Relaxed crystal structures

Sr2La2MgTi3O12 (P1), relaxed in r2SCAN:
{"group": "P1", "cell": {"a": 5.546, "b": 5.557, "c": 7.821, "alpha": 89.95, "beta": 90, "gamma": 90.03}, "sites": [["Sr", "1a", 0, 0, 0], ["Sr", "1a", 0.4736, 0.4989, 0.4892], ["La", "1a", 0.5011, 0.4952, 0.0073], ["La", "1a", 0.9621, 0.9879, 0.4814], ["Mg", "1a", 0.4861, 0.997, 0.2436], ["Ti", "1a", 0.478, 0.9977, 0.7428], ["Ti", "1a", 0.9815, 0.496, 0.7456], ["Ti", "1a", 0.9893, 0.4962, 0.2446], ["O", "1a", 0.2047, 0.7666, 0.2793], ["O", "1a", 0.2184, 0.7691, 0.7076], ["O", "1a", 0.2598, 0.2824, 0.2139], ["O", "1a", 0.2617, 0.2699, 0.7755], ["O", "1a", 0.4834, 0.9274, 0.9833], ["O", "1a", 0.5096, 0.0483, 0.5049], ["O", "1a", 0.7331, 0.7343, 0.7146], ["O", "1a", 0.727, 0.7211, 0.2695], ["O", "1a", 0.7545, 0.2419, 0.7792], ["O", "1a", 0.7645, 0.2382, 0.2149], ["O", "1a", 0.9913, 0.5506, 0.9903], ["O", "1a", 0.9925, 0.4301, 0.4983]]}

Sr2CaLa2Ti3O12 (P1), relaxed in r2SCAN:
{"group": "P1", "cell": {"a": 5.705, "b": 5.654, "c": 8.007, "alpha": 90.05, "beta": 89.94, "gamma": 90.14}, "sites": [["Sr", "1a", 0, 0, 0], ["Sr", "1a", 0.459, 0.5033, 0.4979], ["La", "1a", 0.5186, 0.4991, 0.0003], ["La", "1a", 0.9465, 0.9844, 0.4958], ["Ca", "1a", 0.4852, 1.0002, 0.2519], ["Ti", "1a", 0.4627, 1.0011, 0.7527], ["Ti", "1a", 0.9735, 0.4911, 0.7437], ["Ti", "1a", 0.9929, 0.5008, 0.2387], ["O", "1a", 0.1724, 0.7787, 0.3038], ["O", "1a", 0.2232, 0.7712, 0.7215], ["O", "1a", 0.2895, 0.3347, 0.2108], ["O", "1a", 0.2701, 0.2644, 0.7961], ["O", "1a", 0.5065, 0.9149, 0.9802], ["O", "1a", 0.5206, 0.0595, 0.5281], ["O", "1a", 0.7396, 0.7195, 0.7151], ["O", "1a", 0.7207, 0.6838, 0.2876], ["O", "1a", 0.7661, 0.2409, 0.7929], ["O", "1a", 0.8194, 0.2153, 0.2334], ["O", "1a", 0.9765, 0.5578, 1.0026], ["O", "1a", 1.0141, 0.4157, 0.5197]]}

Sr2CaLa2Zr3O12 (P1), relaxed in r2SCAN:
{"group": "P1", "cell": {"a": 5.944, "b": 5.795, "c": 8.263, "alpha": 89.8, "beta": 89.99, "gamma": 89.87}, "sites": [["Sr", "1a", 0.035, 0.008, 0], ["Sr", "1a", 0.4568, 0.5089, 0.487], ["La", "1a", 0.5413, 0.4919, 0.0023], ["La", "1a", 0.9352, 0.9857, 0.4814], ["Ca", "1a", 0.4872, -0.0003, 0.2431], ["Zr", "1a", 0.4883, 0.0005, 0.7435], ["Zr", "1a", -0.0044, 0.4996, 0.7444], ["Zr", "1a", -0.0026, 0.4987, 0.245], ["O", "1a", 0.1704, 0.7992, 0.301], ["O", "1a", 0.1976, 0.7925, 0.6903], ["O", "1a", 0.2993, 0.3333, 0.1911], ["O", "1a", 0.284, 0.2934, 0.7983], ["O", "1a", 0.4606, 0.8838, 0.9792], ["O", "1a", 0.5363, 0.0889, 0.509], ["O", "1a", 0.7147, 0.7168, 0.6961], ["O", "1a", 0.7107, 0.6883, 0.2908], ["O", "1a", 0.7739, 0.2218, 0.7981], ["O", "1a", 0.8117, 0.2077, 0.205], ["O", "1a", 0.9619, 0.5824, -0.0088], ["O", "1a", 0.0239, 0.3969, 0.4996]]}

Ba2La2MgTi3O12 (P1), relaxed in r2SCAN:
{"group": "P1", "cell": {"a": 5.642, "b": 5.638, "c": 7.888, "alpha": 89.99, "beta": 89.95, "gamma": 90.48}, "sites": [["Ba", "1a", 0, 0, 0], ["Ba", "1a", 0.4977, 0.4989, 0.4923], ["La", "1a", 0.4973, 0.5002, 0.0121], ["La", "1a", 0.9833, 0.9901, 0.4829], ["Mg", "1a", 0.5001, 0.9999, 0.2453], ["Ti", "1a", 0.4837, 1.0012, 0.7445], ["Ti", "1a", 0.9876, 0.5008, 0.7482], ["Ti", "1a", 1.0018, 0.4988, 0.2474], ["O", "1a", 0.2247, 0.7623, 0.2807], ["O", "1a", 0.2433, 0.7674, 0.7085], ["O", "1a", 0.2574, 0.2727, 0.2299], ["O", "1a", 0.2642, 0.2556, 0.7579], ["O", "1a", 0.4937, 0.9348, 0.9828], ["O", "1a", 0.5511, 0.0262, 0.5077], ["O", "1a", 0.7704, 0.7524, 0.732], ["O", "1a", 0.758, 0.7403, 0.2536], ["O", "1a", 0.747, 0.2722, 0.7826], ["O", "1a", 0.755, 0.2671, 0.215], ["O", "1a", 1.041, 0.5305, 0.9903], ["O", "1a", 0.9914, 0.4405, 0.4994]]}

Sr2La2MgZr3O12 (P1), relaxed in r2SCAN:
{"group": "P1", "cell": {"a": 5.819, "b": 5.719, "c": 8.17, "alpha": 89.79, "beta": 90.19, "gamma": 89.84}, "sites": [["Sr", "1a", 0, 0, 0], ["Sr", "1a", 0.432, 0.4982, 0.4741], ["La", "1a", 0.4989, 0.4842, 0.0034], ["La", "1a", 0.9053, 0.9792, 0.4678], ["Mg", "1a", 0.4569, 0.9909, 0.2368], ["Zr", "1a", 0.4567, 0.9914, 0.736], ["Zr", "1a", 0.9625, 0.4913, 0.737], ["Zr", "1a", 0.9658, 0.4913, 0.237], ["O", "1a", 0.164, 0.7858, 0.2824], ["O", "1a", 0.1594, 0.7911, 0.685], ["O", "1a", 0.2567, 0.2892, 0.1907], ["O", "1a", 0.2586, 0.293, 0.7892], ["O", "1a", 0.4371, 0.8913, 0.9824], ["O", "1a", 0.4942, 0.067, 0.4909], ["O", "1a", 0.6755, 0.7036, 0.6902], ["O", "1a", 0.681, 0.7069, 0.2763], ["O", "1a", 0.7471, 0.2077, 0.7847], ["O", "1a", 0.7484, 0.2102, 0.2], ["O", "1a", 0.9359, 0.5691, 0.9852], ["O", "1a", 0.9848, 0.3957, 0.4892]]}

Ba2La2MgZr3O12 (P1), relaxed in r2SCAN:
{"group": "P1", "cell": {"a": 5.877, "b": 5.809, "c": 8.248, "alpha": 89.82, "beta": 90.02, "gamma": 89.95}, "sites": [["Ba", "1a", 0.02, 0.004, 0.008], ["Ba", "1a", 0.4973, 0.5019, 0.4892], ["La", "1a", 0.5435, 0.4916, 0.0158], ["La", "1a", 0.9529, 0.9865, 0.4786], ["Mg", "1a", 0.5005, -0.0013, 0.2485], ["Zr", "1a", 0.5004, 0.0003, 0.7484], ["Zr", "1a", 0.0112, 0.5011, 0.7483], ["Zr", "1a", 0.0151, 0.5, 0.2497], ["O", "1a", 0.2138, 0.7895, 0.2945], ["O", "1a", 0.2137, 0.7934, 0.699], ["O", "1a", 0.2979, 0.2949, 0.2034], ["O", "1a", 0.2971, 0.2954, 0.7981], ["O", "1a", 0.4959, 0.8976, 0.9932], ["O", "1a", 0.5412, 0.0495, 0.5029], ["O", "1a", 0.7472, 0.7397, 0.7131], ["O", "1a", 0.745, 0.7338, 0.2774], ["O", "1a", 0.7677, 0.2444, 0.7872], ["O", "1a", 0.7765, 0.2383, 0.2222], ["O", "1a", 0.9848, 0.5517, 0.9977], ["O", "1a", 0.0174, 0.4045, 0.5015]]}

Sr2La2MgSn3O12 (P1), relaxed in r2SCAN:
{"group": "P1", "cell": {"a": 5.738, "b": 5.678, "c": 8.089, "alpha": 89.82, "beta": 89.83, "gamma": 89.9}, "sites": [["Sr", "1a", 0, 0, 0], ["Sr", "1a", 0.4382, 0.4954, 0.4769], ["La", "1a", 0.5011, 0.4838, 0.0037], ["La", "1a", 0.9176, 0.9768, 0.4717], ["Mg", "1a", 0.4616, 0.9905, 0.2386], ["Sn", "1a", 0.4635, 0.9897, 0.7381], ["Sn", "1a", 0.9678, 0.4902, 0.7384], ["Sn", "1a", 0.9693, 0.4912, 0.2382], ["O", "1a", 0.1732, 0.7786, 0.2789], ["O", "1a", 0.1695, 0.7841, 0.6877], ["O", "1a", 0.255, 0.2852, 0.1975], ["O", "1a", 0.2583, 0.2876, 0.7877], ["O", "1a", 0.4468, 0.9018, 0.9813], ["O", "1a", 0.4942, 0.0601, 0.4941], ["O", "1a", 0.6852, 0.7042, 0.6908], ["O", "1a", 0.6885, 0.7089, 0.273], ["O", "1a", 0.7486, 0.2102, 0.7876], ["O", "1a", 0.7487, 0.2149, 0.2044], ["O", "1a", 0.9439, 0.567, 0.985], ["O", "1a", 0.984, 0.4003, 0.492]]}
